Relaxed structures from a DFT study of antisite disorder in LiAl (Fd-3m); long-range order parameter 0.75, where 1 is ordered and 0 random

They can include metastable forms, forms that only their symmetry keeps from distorting, and reference structures, such as a clean host or a free molecule. Many lattices were held, and may come from another functional. Learned potentials proposed many of the starting structures, and made any amorphous part.

A periodic cell (96 Al and 96 Li atoms), relaxed in PBEsol with the lattice free:
192
Lattice="9.4866 9.5206 0.0036 -9.499 9.5306 -6.3519 -6.3497 6.3772 12.7645" pbc="T T T"
Al -1.768 14 -5.019
Al -4.659 14.199 -4.863
Li -7.809 11.182 -4.805
Li 1.499 17.413 -4.767
Li -4.77 11.09 -4.699
Al -1.562 17.603 -4.716
Al -9.368 9.74 -3.27
Li -3.084 15.772 -3.276
Al -0.156 15.76 -3.294
Li -6.359 6.39 -3.155
Al -6.39 9.491 -3.183
Al -9.462 12.663 -3.19
Li -6.276 12.738 -3.183
Li -0.058 12.722 -3.211
Al 3.149 12.729 -3.182
Al -6.281 15.829 -3.212
Al -3.16 6.351 -3.144
Li -3.16 9.56 -3.144
Al -3.193 12.684 -3.077
Li -1.548 17.56 -1.7
Al -4.79 4.823 -1.557
Li -4.757 7.957 -1.589
Al -1.604 7.986 -1.557
Li 1.597 7.954 -1.552
Li -7.775 11.126 -1.572
Li -1.562 11.088 -1.57
Al 1.558 11.141 -1.582
Li 4.719 11.151 -1.58
Al -7.907 14.274 -1.578
Li 1.509 14.329 -1.617
Al -4.735 17.416 -1.641
Al 1.466 17.484 -1.628
Li -1.569 4.734 -1.519
Al -4.806 11.065 -1.524
Al -11.084 11.167 -1.55
Li -4.732 14.29 -1.514
Al -1.594 14.258 -1.521
Al 0.023 0.131 0.02
Al 0.137 3.096 -0.021
Li -3.185 6.428 0.042
Al 0.013 6.365 -0.006
Li 3.21 6.36 0.015
Al 6.347 6.454 0.03
Al -3.182 9.532 0.035
Al -9.483 9.601 -0.001
Al 3.154 9.553 0.021
Li 6.278 9.579 0.009
Al -0.022 12.701 0.038
Li 3.094 12.757 0.001
Al 6.242 12.768 0.048
Al -9.453 15.907 0.024
Li -6.315 15.869 0.022
Al -3.154 15.932 0.013
Li -0.064 15.93 -0.008
Al 3.092 15.916 0.012
Al -6.242 19.007 0.034
Li -3.24 19.085 -0.035
Li -6.334 9.438 0.072
Li -0.03 9.58 0.067
Al -9.322 12.525 0.13
Li -3.108 12.608 0.071
Al -6.363 12.709 0.064
Al -11.015 14.248 1.494
Al -1.529 4.744 1.555
Li 1.627 4.774 1.566
Al -4.816 4.884 1.649
Li -1.551 7.938 1.633
Al 1.585 7.922 1.6
Li 4.76 7.974 1.609
Li 1.575 11.128 1.613
Al 4.682 11.166 1.633
Li 7.816 11.167 1.568
Li -7.901 14.322 1.636
Al -4.726 14.284 1.598
Li -1.605 14.317 1.577
Al 1.517 14.351 1.589
Al -1.625 17.534 1.622
Li -1.685 20.599 1.571
Li -4.762 7.903 1.667
Li -7.855 11.069 1.696
Li -4.765 11.108 1.668
Li -1.592 11.086 1.652
Al -7.892 17.466 1.671
Al -4.723 17.454 1.705
Li 1.523 17.492 1.653
Al -4.773 20.693 1.704
Li -0.056 12.677 3.139
Li -3.119 3.232 3.183
Al -3.112 6.316 3.238
Li 0.001 6.329 3.228
Li -6.389 6.468 3.242
Li -3.189 9.501 3.174
Al 0.046 9.515 3.238
Li 3.125 9.487 3.169
Li -9.525 9.591 3.204
Al 6.249 9.614 3.215
Al -9.564 12.72 3.16
Al -3.14 12.744 3.203
Al -12.592 12.755 3.212
Al 3.074 12.759 3.167
Li -9.51 15.816 3.246
Al -6.305 15.838 3.201
Al -0.064 15.905 3.209
Al -9.522 19.062 3.241
Al -6.332 9.534 3.331
Li -6.346 12.731 3.251
Li -3.136 15.825 3.267
Li -6.361 19.13 3.26
Al -3.184 19.096 3.268
Al -6.47 22.19 3.296
Al 4.627 11.185 4.732
Li 1.498 14.29 4.75
Al 4.693 14.286 4.731
Li -11.225 17.343 4.666
Li -7.825 17.427 4.743
Al -1.583 7.947 4.805
Li 1.651 7.925 4.79
Al -7.949 7.993 4.828
Al -4.703 11.147 4.792
Li -1.585 11.125 4.779
Al 1.606 11.099 4.827
Li -8.016 11.198 4.784
Li -7.945 14.275 4.821
Li -4.742 14.276 4.839
Al -4.763 17.452 4.765
Li -1.603 17.499 4.826
Al -4.826 23.813 4.835
Li -1.496 4.64 4.873
Li -4.745 7.953 4.883
Al -11.079 11.178 4.851
Li -11.094 14.323 4.893
Al -1.572 14.282 4.862
Al -8.039 20.619 4.905
Li -4.801 20.677 4.861
Al -9.721 18.771 6.132
Li -3.2 6.285 6.365
Li -0.007 9.474 6.383
Al -9.487 9.562 6.442
Al -3.134 9.567 6.402
Al -6.402 9.724 6.405
Al -6.336 12.674 6.42
Li -3.199 12.696 6.44
Li 3.118 12.733 6.399
Al 6.221 12.698 6.378
Al -12.69 12.753 6.446
Al 3.104 15.834 6.361
Li -12.729 15.933 6.439
Li -6.38 15.872 6.391
Al -3.192 15.918 6.403
Li 0.008 15.936 6.43
Al -9.515 15.959 6.403
Li -6.334 19.037 6.382
Li -3.2 19.077 6.384
Li -9.47 12.733 6.46
Li 0.03 12.689 6.453
Li -6.474 22.194 6.474
Al -4.813 7.986 7.887
Li 1.627 11.009 7.905
Li -1.619 7.887 7.962
Li -7.874 7.99 8.016
Li -1.582 11.121 8.043
Li -11.115 11.169 8.005
Li -7.954 11.174 7.993
Al 4.591 14.227 8.018
Al -11.084 14.348 8.012
Li -7.941 14.341 8.018
Al -4.773 14.307 7.983
Li -1.589 14.347 7.988
Al -7.97 17.516 7.993
Li -4.796 17.517 7.977
Al -1.628 17.511 7.998
Al -4.763 20.657 7.996
Li -4.729 11.155 8.072
Li 1.615 14.324 8.062
Al -3.262 6.236 9.466
Al 0.068 12.674 9.476
Li -9.577 9.617 9.589
Li -6.321 9.558 9.611
Li -3.118 9.572 9.557
Li -6.385 12.779 9.619
Al -3.143 12.776 9.578
Al -6.345 15.908 9.583
Li -3.202 15.913 9.589
Al -0.018 15.932 9.581
Li 3.111 15.906 9.58
Li -4.742 7.931 11.041
Al -4.736 11.183 11.145
Al -1.581 14.345 11.145
Al -7.964 8.029 11.172
Li -1.595 11.222 11.164
Li 1.549 14.395 11.225
Al -3.169 9.534 12.672

A periodic cell (96 Al and 96 Li atoms), relaxed in PBEsol with the lattice free:
192
Lattice="-0.003 -12.7001 6.35 -12.7718 0.0045 -6.3352 6.4015 -6.3471 -12.6968" pbc="T T T"
Al -6.328 -9.518 -15.866
Li -6.357 -6.296 -15.896
Li -3.172 -6.355 -15.82
Li -4.787 -11.167 -14.269
Al -4.792 -7.953 -14.283
Li -1.554 -7.96 -14.306
Al 1.653 -7.921 -14.252
Al -7.956 -4.715 -14.27
Li -7.856 -7.908 -14.25
Li -4.834 -4.753 -14.191
Al -4.807 -14.244 -14.146
Al -2.963 -12.709 -12.86
Li -6.338 -9.592 -12.671
Al -3.15 -9.528 -12.747
Al 3.222 -9.497 -12.689
Li -3.162 -6.359 -12.722
Al -0.029 -6.367 -12.69
Li 3.269 -6.376 -12.677
Li -6.508 -15.8 -12.577
Al -6.521 -12.66 -12.582
Li 0.079 -9.539 -12.635
Al 6.369 -6.389 -12.622
Li -6.374 -6.337 -12.633
Li -4.794 -17.349 -11.207
Al -4.71 -14.22 -11.238
Al -4.643 -11.248 -11.185
Al -1.562 -14.285 -11.086
Li 1.624 -14.297 -11.075
Li -1.58 -11.098 -11.089
Li 1.642 -11.101 -11.088
Li 4.786 -11.071 -11.055
Al -8.144 -10.968 -11.113
Al -1.614 -7.963 -11.104
Li -4.751 -7.914 -11.136
Li 1.642 -7.908 -11.102
Li -1.627 -4.775 -11.073
Al 1.623 -4.825 -11.114
Li -7.978 -4.741 -11.071
Al -4.744 -4.682 -11.13
Al -8.01 -8.006 -11.042
Al 4.784 -7.949 -11.031
Li -6.362 -12.667 -9.6
Li 0.077 -12.65 -9.586
Al -6.332 -9.615 -9.574
Al 0.071 -15.936 -9.531
Li 3.143 -15.936 -9.457
Al -6.328 -15.803 -9.536
Li -3.242 -15.831 -9.535
Al 3.184 -12.701 -9.466
Li 6.295 -12.677 -9.455
Li -3.24 -9.587 -9.525
Li 3.207 -9.562 -9.472
Al 0.011 -9.493 -9.543
Li -0.011 -6.373 -9.539
Li -6.322 -6.339 -9.538
Li -3.232 -6.323 -9.547
Al 3.224 -6.347 -9.482
Li -9.615 -6.249 -9.467
Al -6.297 -3.147 -9.488
Al -3.149 -12.743 -9.445
Al -9.851 -3.47 -9.39
Al -8.266 -1.645 -8.177
Al -1.591 -17.436 -7.954
Li -1.459 -14.364 -7.998
Li -8.01 -14.222 -8.027
Li -7.892 -7.974 -7.99
Li -1.678 -7.915 -8.024
Al 1.576 -7.92 -7.957
Al -7.915 -4.803 -7.954
Li 1.593 -17.512 -7.872
Al 1.6 -14.282 -7.929
Li 4.754 -14.319 -7.91
Al -4.815 -14.222 -7.856
Li -4.826 -11.213 -7.866
Al -7.998 -11.135 -7.924
Al -1.538 -11.081 -7.934
Li 1.569 -11.091 -7.929
Li 4.781 -11.076 -7.884
Al -4.771 -7.954 -7.949
Li 1.589 -4.864 -7.913
Al -1.573 -4.8 -7.939
Li -4.716 -4.729 -7.907
Li -11.129 -1.55 -7.923
Al -6.53 -3.049 -6.492
Al -3.026 -12.763 -6.387
Li 3.188 -12.662 -6.377
Al -3.205 -9.525 -6.406
Al -9.556 -9.43 -6.382
Al 3.196 -9.427 -6.421
Al -0.065 -6.426 -6.367
Li 3.233 -6.39 -6.372
Li -9.513 -3.238 -6.39
Al -3.049 -3.114 -6.365
Al -0.026 -3.121 -6.43
Li 0.016 -15.896 -6.329
Al 3.167 -15.891 -6.336
Li -6.452 -15.779 -6.298
Al -3.147 -15.834 -6.345
Li -9.592 -12.752 -6.327
Al 0.01 -12.691 -6.309
Li -6.331 -9.566 -6.338
Li 0.008 -9.48 -6.343
Li -9.443 -6.446 -6.273
Al -6.358 -6.413 -6.347
Li -3.173 -6.348 -6.318
Al -6.531 -12.711 -6.204
Li 1.685 -10.995 -4.85
Al 1.518 -4.768 -4.912
Al -4.807 -4.69 -4.862
Li -4.732 -14.265 -4.787
Li 1.6 -14.309 -4.755
Al -4.703 -11.211 -4.823
Li -1.622 -10.986 -4.815
Li -4.724 -7.964 -4.786
Li 1.6 -7.898 -4.769
Al -11.244 -4.805 -4.795
Li -7.955 -4.734 -4.765
Li -4.776 -1.575 -4.849
Li 4.754 -17.438 -4.704
Al -1.501 -14.275 -4.687
Al 4.687 -14.274 -4.687
Al -8.075 -10.992 -4.716
Al -7.927 -8.033 -4.684
Al -1.626 -7.978 -4.727
Li -11.174 -7.869 -4.676
Li -1.543 -4.731 -4.744
Li -11.097 -1.625 -4.712
Al -8.003 -1.582 -4.74
Al -1.51 -1.601 -4.654
Al -8.178 -14.399 -4.603
Al 0.136 -12.446 -3.359
Li -3.138 -15.825 -3.173
Li -6.388 -12.76 -3.226
Al -3.124 -12.663 -3.209
Al 3.128 -12.613 -3.208
Al -6.222 -9.585 -3.218
Li -3.22 -9.596 -3.155
Al 0.02 -9.525 -3.156
Li -6.297 -6.34 -3.236
Al -3.201 -6.3 -3.191
Li -9.605 -3.222 -3.164
Li -3.208 -3.171 -3.185
Al -6.317 -3.119 -3.197
Li -6.338 -0.028 -3.151
Al 0.052 -15.949 -3.149
Li 3.111 -15.894 -3.114
Al -9.687 -12.494 -3.14
Li 3.032 -9.494 -3.065
Li -9.549 -6.349 -3.126
Li -0.032 -6.332 -3.141
Al 0.105 -3.267 -3.097
Li -9.715 -9.499 -3.046
Li -1.471 -14.134 -1.755
Al 1.516 -14.189 -1.651
Al -7.888 -11.067 -1.67
Li -7.862 -8.017 -1.734
Al -4.682 -14.267 -1.574
Li -4.78 -11.223 -1.552
Al -1.557 -11.1 -1.576
Li -1.682 -7.957 -1.599
Al -4.755 -7.911 -1.577
Al -7.868 -4.71 -1.626
Li -4.787 -4.738 -1.569
Li -1.593 -1.579 -1.627
Li 1.578 -11.091 -1.466
Li 1.523 -7.841 -1.509
Al -1.602 -4.763 -1.544
Al -11.287 -11.098 -1.392
Al 1.493 -4.933 -1.272
Al 3.153 -15.847 -0.088
Al -6.461 -12.808 -0.095
Li -9.53 -12.657 -0.046
Li -3.078 -12.708 0.03
Al -9.471 -9.555 -0.035
Al -3.221 -9.556 0.012
Li -6.36 -9.503 0
Li -0.058 -9.413 0.008
Al -6.397 -6.356 0.003
Li -0.066 -3.089 0.043
Al -0.013 -12.709 0.058
Al -0.17 -6.438 0.12
Li -3.216 -6.298 0.089
Al -4.804 -11.172 1.534
Al 1.593 -11.019 1.501
Li 1.622 -14.333 1.648
Li -7.923 -11.171 1.616
Li -1.592 -11.09 1.625
Al -1.711 -7.98 1.696
Al -3.213 -12.69 3.171
Li 0.07 -12.692 3.196
Al 0.037 -9.539 3.208
Al -1.577 -11.144 4.789

A periodic cell (96 Al and 96 Li atoms), relaxed in PBEsol with the lattice free:
192
Lattice="9.5071 9.5556 0.0177 -6.3438 9.5436 -9.5124 -6.338 6.3939 12.7109" pbc="T T T"
Al -4.743 11.119 -7.949
Al -1.53 14.314 -7.904
Li 1.602 17.466 -7.933
Li -6.395 9.527 -6.422
Al -6.341 12.686 -6.368
Al 0.037 12.688 -6.353
Al -3.145 9.536 -6.348
Li -3.197 12.747 -6.317
Al 3.193 15.914 -6.296
Li 0.068 15.969 -6.331
Al -3.097 15.797 -6.204
Li -1.59 7.948 -4.751
Al -7.985 11.13 -4.819
Li 1.633 11.084 -4.789
Al -1.595 11.164 -4.753
Al -4.756 7.995 -4.745
Li -4.784 11.049 -4.743
Al -1.446 14.249 -4.654
Al -4.877 14.296 -4.734
Al 1.59 14.325 -4.741
Li 4.748 14.326 -4.714
Al -1.539 17.565 -4.704
Li 1.609 17.595 -4.715
Al -3.172 6.382 -3.178
Li -0.015 6.361 -3.162
Li -6.429 9.64 -3.158
Li 0.163 12.625 -3.171
Al -9.497 12.728 -3.177
Al -3.217 12.718 -3.169
Al 3.164 12.663 -3.157
Li 6.34 12.723 -3.159
Li -3.16 15.883 -3.225
Li 3.142 15.955 -3.183
Li -3.111 9.61 -3.116
Al -0.028 9.568 -3.149
Li 3.164 9.551 -3.13
Al -6.407 12.638 -3.132
Al 0.043 15.966 -3.126
Al 0.01 19.167 -3.087
Li -4.798 8.05 -1.674
Al -1.529 14.24 -1.661
Al 4.709 14.344 -1.653
Al -7.951 14.391 -1.655
Li -1.607 4.75 -1.568
Al 1.569 4.771 -1.605
Al -1.608 7.942 -1.562
Al 4.746 7.863 -1.63
Li 1.575 7.962 -1.612
Al -4.801 11.157 -1.555
Li 1.605 14.306 -1.607
Li -4.736 14.389 -1.621
Al -4.767 17.514 -1.59
Al 1.576 17.553 -1.561
Al -1.623 20.767 -1.585
Al 1.578 11.089 -1.484
Li 4.822 11.138 -1.508
Al 7.868 11.167 -1.472
Al -1.483 11.287 -1.475
Li -1.618 17.466 -1.508
Li -7.935 11.106 -1.407
Li -0.011 3.215 0.047
Al 3.167 3.215 0.019
Li -3.259 6.319 -0.01
Li 3.152 6.33 -0.017
Al 0.008 6.37 -0.011
Al 6.356 9.348 0.021
Al 3.215 9.451 -0.016
Al -3.195 9.594 -0.006
Al 9.47 9.565 0.024
Al -6.331 12.805 -0.007
Li -3.191 12.795 -0.02
Li 0.073 12.802 0.029
Li -6.368 15.92 0.013
Li -3.157 15.877 -0.01
Li 0.019 15.898 0
Al 3.16 15.942 -0.036
Li -3.179 19.106 0.033
Li -0.061 19.113 -0.039
Li -6.272 9.52 0.077
Li -0.026 9.489 0.075
Li 3.224 12.815 0.058
Li -9.542 12.852 0.062
Al 6.211 12.909 0.122
Al -6.325 19.064 0.061
Li -1.68 7.941 1.52
Li 1.641 11.11 1.528
Al 4.76 11.07 1.517
Li -1.64 11.156 1.538
Li 7.837 11.188 1.533
Li 1.488 17.626 1.516
Al -1.547 4.83 1.626
Li 4.688 7.85 1.646
Al -7.933 11.192 1.577
Al -4.742 11.285 1.604
Al -4.774 14.313 1.645
Li -11.111 14.377 1.616
Li -1.59 14.419 1.601
Li -4.701 17.427 1.627
Al -7.978 17.535 1.606
Al -1.584 17.521 1.624
Al -4.72 20.71 1.598
Li -1.559 20.687 1.595
Li 1.566 4.839 1.652
Al -4.757 7.852 1.664
Al 1.608 7.877 1.66
Li -7.871 14.369 1.67
Al 1.635 14.389 1.668
Al 4.58 14.564 1.847
Al 0.005 9.545 3.112
Al 6.316 9.54 3.114
Al -6.318 9.595 3.114
Li -3.16 9.612 3.072
Li 6.255 12.753 3.11
Li 3.196 9.576 3.18
Al -9.488 12.747 3.2
Li -0.012 12.713 3.158
Al 3.137 12.664 3.153
Al -3.139 12.787 3.208
Li -9.502 15.843 3.208
Li -6.347 15.937 3.208
Li -3.147 15.908 3.234
Al 0.02 16.005 3.204
Li -6.302 19.087 3.162
Al -3.137 19.104 3.208
Li 0.012 19.138 3.243
Al -6.332 22.293 3.19
Li -3.129 22.336 3.212
Al -3.072 6.393 3.267
Al -0.092 6.48 3.284
Li -6.391 12.767 3.268
Al 2.951 16.137 3.416
Li -1.576 4.651 4.72
Li -4.716 8.106 4.742
Li 1.496 14.283 4.748
Al 4.706 14.29 4.719
Li -7.896 17.497 4.749
Li 1.643 8.037 4.778
Al -1.625 8.133 4.796
Li -1.555 11.143 4.757
Al 1.554 11.127 4.762
Li -7.939 11.166 4.808
Al -4.73 11.167 4.773
Li 4.73 11.195 4.791
Li -11.071 14.316 4.811
Al -7.924 14.326 4.82
Al -1.503 14.333 4.806
Li -4.796 14.365 4.764
Al -4.725 17.509 4.787
Li -1.588 17.568 4.809
Li -4.712 20.697 4.79
Al -1.567 20.725 4.807
Li 1.536 17.652 4.871
Al -3.198 6.362 6.194
Al -0.039 6.446 6.288
Al 3.169 15.919 6.282
Li 0.039 15.985 6.325
Li -6.335 9.581 6.362
Al -3.19 9.636 6.392
Li -0.036 9.621 6.419
Al 3.169 9.579 6.38
Li -9.52 12.738 6.409
Al -6.342 12.742 6.38
Li -3.141 12.724 6.386
Al 0.038 12.719 6.391
Al 3.063 12.836 6.436
Li -6.346 15.934 6.392
Al -3.125 15.921 6.361
Li -3.139 19.121 6.402
Al -0.027 19.144 6.445
Al -4.719 7.941 7.875
Li -1.621 7.976 7.928
Li 1.584 14.38 7.95
Li 4.787 14.391 7.938
Al -7.921 11.144 7.972
Li 1.575 11.103 7.993
Li -4.791 11.16 7.979
Li -1.58 11.159 7.964
Al -4.737 14.33 7.955
Li -1.564 14.376 7.992
Al -1.561 17.502 7.987
Li 1.588 17.52 8.01
Al -3.179 6.415 9.541
Li -3.153 9.586 9.474
Al -3.195 12.742 9.527
Li -0.012 12.666 9.476
Al 3.16 12.782 9.514
Al -6.315 9.509 9.569
Li 3.231 15.941 9.6
Li -0.02 15.961 9.69
Li -1.585 11.149 11.116
Li 1.599 14.288 11.102
Al -4.729 7.951 11.192
